Relaxed structures: SrMoO4

Films of SrMoO4 with (001) faces were cut to different thicknesses. Each has the bulk's composition, and bare surfaces. Indices refer to the conventional cell of the ordered crystal (P21/c). The in-plane lattice was held at the bulk's, and all atoms relaxed.

SrMoO4 (P21/c), relaxed in HSE06:
{"group": "P2_1/c", "cell": {"a": 7.15, "b": 7.551, "c": 8.785, "beta": 126.88}, "sites": [["Mo", "4e", 0.312, 0.662, 0.1954], ["O", "4e", 0.1261, 0.653, 0.6103], ["O", "4e", 0.1805, 0.0032, 0.7441], ["O", "4e", 0.3394, 0.5997, 0.0178], ["O", "4e", 0.4005, 0.2141, 0.1125], ["Sr", "4e", 0.1794, 0.1486, 0.2737]]}

SrMoO4 (P21/c), relaxed in PBEsol:
{"group": "P2_1/c", "cell": {"a": 7.04, "b": 7.488, "c": 8.671, "beta": 126.56}, "sites": [["Mo", "4e", 0.3146, 0.665, 0.1962], ["O", "4e", 0.123, 0.6487, 0.6105], ["O", "4e", 0.182, 0.0032, 0.7481], ["O", "4e", 0.3388, 0.6032, 0.0123], ["O", "4e", 0.3909, 0.2187, 0.1118], ["Sr", "4e", 0.1742, 0.1517, 0.2731]]}

SrMoO4 (P21/c), relaxed in r2SCAN:
{"group": "P2_1/c", "cell": {"a": 7.087, "b": 7.52, "c": 8.726, "beta": 126.65}, "sites": [["Mo", "4e", 0.3152, 0.6653, 0.1964], ["O", "4e", 0.1239, 0.6498, 0.6116], ["O", "4e", 0.1845, 0.0025, 0.7485], ["O", "4e", 0.3373, 0.6044, 0.0127], ["O", "4e", 0.392, 0.2188, 0.1131], ["Sr", "4e", 0.1726, 0.1523, 0.2731]]}

SrMoO4 (P21/c), relaxed in r2SCAN+rVV10:
{"group": "P2_1/c", "cell": {"a": 7.031, "b": 7.471, "c": 8.664, "beta": 126.61}, "sites": [["Mo", "4e", 0.3177, 0.667, 0.1974], ["O", "4e", 0.1233, 0.6482, 0.6124], ["O", "4e", 0.188, 0.002, 0.7516], ["O", "4e", 0.3362, 0.607, 0.0102], ["O", "4e", 0.3868, 0.2214, 0.1129], ["Sr", "4e", 0.1681, 0.1541, 0.2724]]}

The (001) surface of SrMoO4 (P21/c), 3.5 Å film, relaxed in HSE06:
12
Lattice="7.1577 0 0 0 7.5532 0 0 0 16.3155" pbc="T T F"
O 6.94 6.31 6.583
O 6.852 2.534 7.081
O 4.622 0.156 7.805
O 4.622 4.911 7.805
Mo 5.726 6.31 7.835
Sr 1.898 6.31 8.005
Sr 4.54 2.534 8.311
O 1.817 1.135 8.51
Mo 0.713 2.534 8.481
O 1.817 3.933 8.51
O 6.745 6.31 9.235
O 6.656 2.534 9.732

The (001) surface of SrMoO4 (P21/c), 3.5 Å film, relaxed in PBEsol:
12
Lattice="7.0401 0 0 0 7.4887 0 0 0 16.3155" pbc="T T F"
O 6.884 6.256 6.546
O 6.695 2.512 7.101
O 4.523 0.165 7.772
O 4.524 4.859 7.772
Mo 5.653 6.256 7.802
Sr 1.939 6.256 7.965
Sr 4.394 2.512 8.35
O 1.809 1.114 8.543
Mo 0.68 2.512 8.513
O 1.809 3.91 8.543
O 6.678 6.256 9.214
O 6.489 2.512 9.77

The (001) surface of SrMoO4 (P21/c), 3.5 Å film, relaxed in r2SCAN:
12
Lattice="7.0883 0 0 0 7.5202 0 0 0 16.3155" pbc="T T F"
O 6.919 6.283 6.568
O 6.733 2.523 7.075
O 4.565 0.154 7.809
O 4.565 4.891 7.809
Mo 5.704 6.283 7.835
Sr 1.991 6.283 7.968
Sr 4.385 2.523 8.348
O 1.811 1.131 8.506
Mo 0.672 2.523 8.48
O 1.811 3.914 8.506
O 6.732 6.283 9.241
O 6.545 2.523 9.747

The (001) surface of SrMoO4 (P21/c), 3.5 Å film, relaxed in r2SCAN+rVV10:
12
Lattice="7.0294 0 0 0 7.4688 0 0 0 16.3155" pbc="T T F"
O 6.885 6.24 6.544
O 6.672 2.505 7.098
O 4.518 0.156 7.777
O 4.518 4.854 7.777
Mo 5.665 6.24 7.805
Sr 2.012 6.24 7.941
Sr 4.311 2.505 8.374
O 1.805 1.12 8.538
Mo 0.658 2.505 8.51
O 1.805 3.891 8.538
O 6.68 6.24 9.217
O 6.467 2.505 9.771

The (001) surface of SrMoO4 (P21/c), 7.0 Å film, relaxed in HSE06:
24
Lattice="7.1577 0 0 0 7.5532 0 0 0 19.8001" pbc="T T F"
O 6.987 6.519 6.671
O 5.025 4.514 7.218
O 1.654 3.715 7.608
O 6.508 1.935 7.684
Mo 5.665 6.058 7.699
O 4.284 7.203 7.752
Sr 4.179 2.339 8.199
Sr 1.898 6.224 8.184
Mo 0.75 2.515 8.513
O 1.885 1.169 8.849
O 6.52 5.898 9.248
O 3.49 4.426 9.707
O 0.322 3.128 10.093
O 4.451 1.656 10.552
O 1.928 6.384 10.952
Mo 3.063 5.038 11.287
Sr 1.915 1.329 11.616
Sr 6.792 5.215 11.601
O 6.687 0.35 12.048
Mo 5.305 1.496 12.102
O 4.462 5.618 12.116
O 2.159 3.838 12.192
O 5.945 3.039 12.582
O 3.983 1.034 13.129

The (001) surface of SrMoO4 (P21/c), 7.0 Å film, relaxed in PBEsol:
24
Lattice="7.0401 0 0 0 7.4887 0 0 0 19.8001" pbc="T T F"
O 6.933 6.483 6.682
O 4.944 4.475 7.218
O 6.375 1.907 7.617
O 1.677 3.68 7.631
Mo 5.597 6.023 7.718
O 4.213 7.184 7.781
Sr 4.081 2.335 8.197
Sr 1.9 6.158 8.221
Mo 0.712 2.485 8.51
O 1.839 1.13 8.878
O 6.471 5.845 9.27
O 3.514 4.399 9.705
O 0.236 3.09 10.095
O 4.319 1.644 10.53
O 1.911 6.359 10.922
Mo 3.038 5.004 11.291
Sr 1.85 1.331 11.579
Sr 6.709 5.153 11.603
O 6.577 0.305 12.019
Mo 5.193 1.466 12.082
O 2.073 3.809 12.17
O 4.416 5.582 12.184
O 5.846 3.013 12.583
O 3.858 1.006 13.118

The (001) surface of SrMoO4 (P21/c), 7.0 Å film, relaxed in r2SCAN:
24
Lattice="7.0883 0 0 0 7.5202 0 0 0 19.8001" pbc="T T F"
O 6.965 6.517 6.667
O 4.979 4.513 7.216
O 6.424 1.909 7.615
O 1.671 3.692 7.62
Mo 5.636 6.061 7.708
O 4.249 7.219 7.772
Sr 4.11 2.348 8.189
Sr 1.92 6.188 8.201
Mo 0.713 2.494 8.501
O 1.844 1.144 8.869
O 6.51 5.888 9.26
O 3.536 4.419 9.714
O 0.24 3.101 10.086
O 4.354 1.632 10.54
O 1.931 6.376 10.931
Mo 3.063 5.026 11.299
Sr 1.855 1.332 11.599
Sr 6.754 5.173 11.611
O 6.615 0.301 12.028
Mo 5.228 1.459 12.092
O 2.105 3.828 12.18
O 4.44 5.611 12.185
O 5.884 3.007 12.584
O 3.899 1.003 13.133

The (001) surface of SrMoO4 (P21/c), 7.0 Å film, relaxed in r2SCAN+rVV10:
24
Lattice="7.0294 0 0 0 7.4688 0 0 0 19.8001" pbc="T T F"
O 6.94 6.485 6.669
O 4.954 4.491 7.231
O 6.372 1.884 7.574
O 1.678 3.671 7.635
Mo 5.611 6.042 7.713
O 4.222 7.198 7.772
Sr 4.074 2.339 8.197
Sr 1.934 6.147 8.212
Mo 0.693 2.476 8.492
O 1.821 1.133 8.886
O 6.482 5.88 9.266
O 3.564 4.391 9.734
O 0.18 3.078 10.066
O 4.292 1.589 10.534
O 1.923 6.335 10.914
Mo 3.051 4.993 11.308
Sr 1.811 1.322 11.588
Sr 6.699 5.13 11.603
O 6.552 0.271 12.028
Mo 5.163 1.427 12.087
O 2.066 3.797 12.165
O 4.402 5.585 12.226
O 5.82 2.978 12.569
O 3.834 0.984 13.131

The (001) surface of SrMoO4 (P21/c), 10.5 Å film, relaxed in HSE06:
36
Lattice="7.1577 0 0 0 7.5532 0 0 0 23.2846" pbc="T T F"
O 6.978 6.605 6.563
O 6.664 2.301 7.247
O 4.846 4.747 7.225
Mo 5.696 6.206 7.666
O 4.442 7.478 7.817
O 1.746 4.006 8.046
Sr 1.953 6.471 8.021
Sr 4.327 2.5 8.325
Mo 0.694 2.648 8.443
O 1.823 1.295 8.665
O 6.627 5.963 9.152
O 6.934 2.872 9.926
O 4.191 4.41 10.052
O 2.297 6.454 10.571
O 4.156 1.632 10.697
Mo 3.105 5.033 11.258
Sr 6.589 4.932 11.443
O 6.477 0.074 11.637
O 1.867 3.85 11.648
Sr 1.756 1.156 11.842
Mo 5.24 1.256 12.027
O 4.189 5.409 12.588
O 6.047 2.677 12.713
O 4.153 0.633 13.233
O 1.41 6.649 13.359
O 1.717 2.187 14.132
O 6.522 5.072 14.62
Mo 0.493 6.424 14.842
Sr 4.018 6.277 14.959
O 6.598 0.23 15.238
Sr 6.391 2.694 15.264
O 3.902 3.701 15.467
Mo 2.649 2.43 15.619
O 1.681 6.078 16.038
O 3.499 0.97 16.06
O 1.367 2.828 16.722

The (001) surface of SrMoO4 (P21/c), 10.5 Å film, relaxed in r2SCAN:
36
Lattice="7.0883 0 0 0 7.5202 0 0 0 23.2846" pbc="T T F"
O 6.965 6.596 6.574
O 6.604 2.295 7.249
O 4.777 4.762 7.229
Mo 5.685 6.197 7.698
O 4.44 7.491 7.882
Sr 2.01 6.403 8.032
O 1.805 3.941 8.114
Sr 4.274 2.524 8.344
Mo 0.68 2.613 8.494
O 1.784 1.235 8.754
O 6.65 5.898 9.166
O 6.807 2.834 9.968
O 4.208 4.432 10.052
O 2.272 6.438 10.578
O 4.068 1.649 10.683
Mo 3.097 5.022 11.271
Sr 6.559 4.922 11.498
O 6.4 0.047 11.631
O 1.864 3.807 11.653
Sr 1.704 1.162 11.787
Mo 5.167 1.262 12.014
O 4.196 5.409 12.602
O 5.992 2.678 12.706
O 4.056 0.672 13.233
O 1.457 6.595 13.317
O 1.614 2.138 14.119
O 6.48 4.995 14.531
Mo 0.495 6.373 14.791
Sr 3.99 6.284 14.941
O 6.459 0.181 15.171
Sr 6.254 2.642 15.253
O 3.823 3.731 15.403
Mo 2.579 2.437 15.587
O 1.66 6.055 16.035
O 3.487 1.002 16.056
O 1.299 2.836 16.711
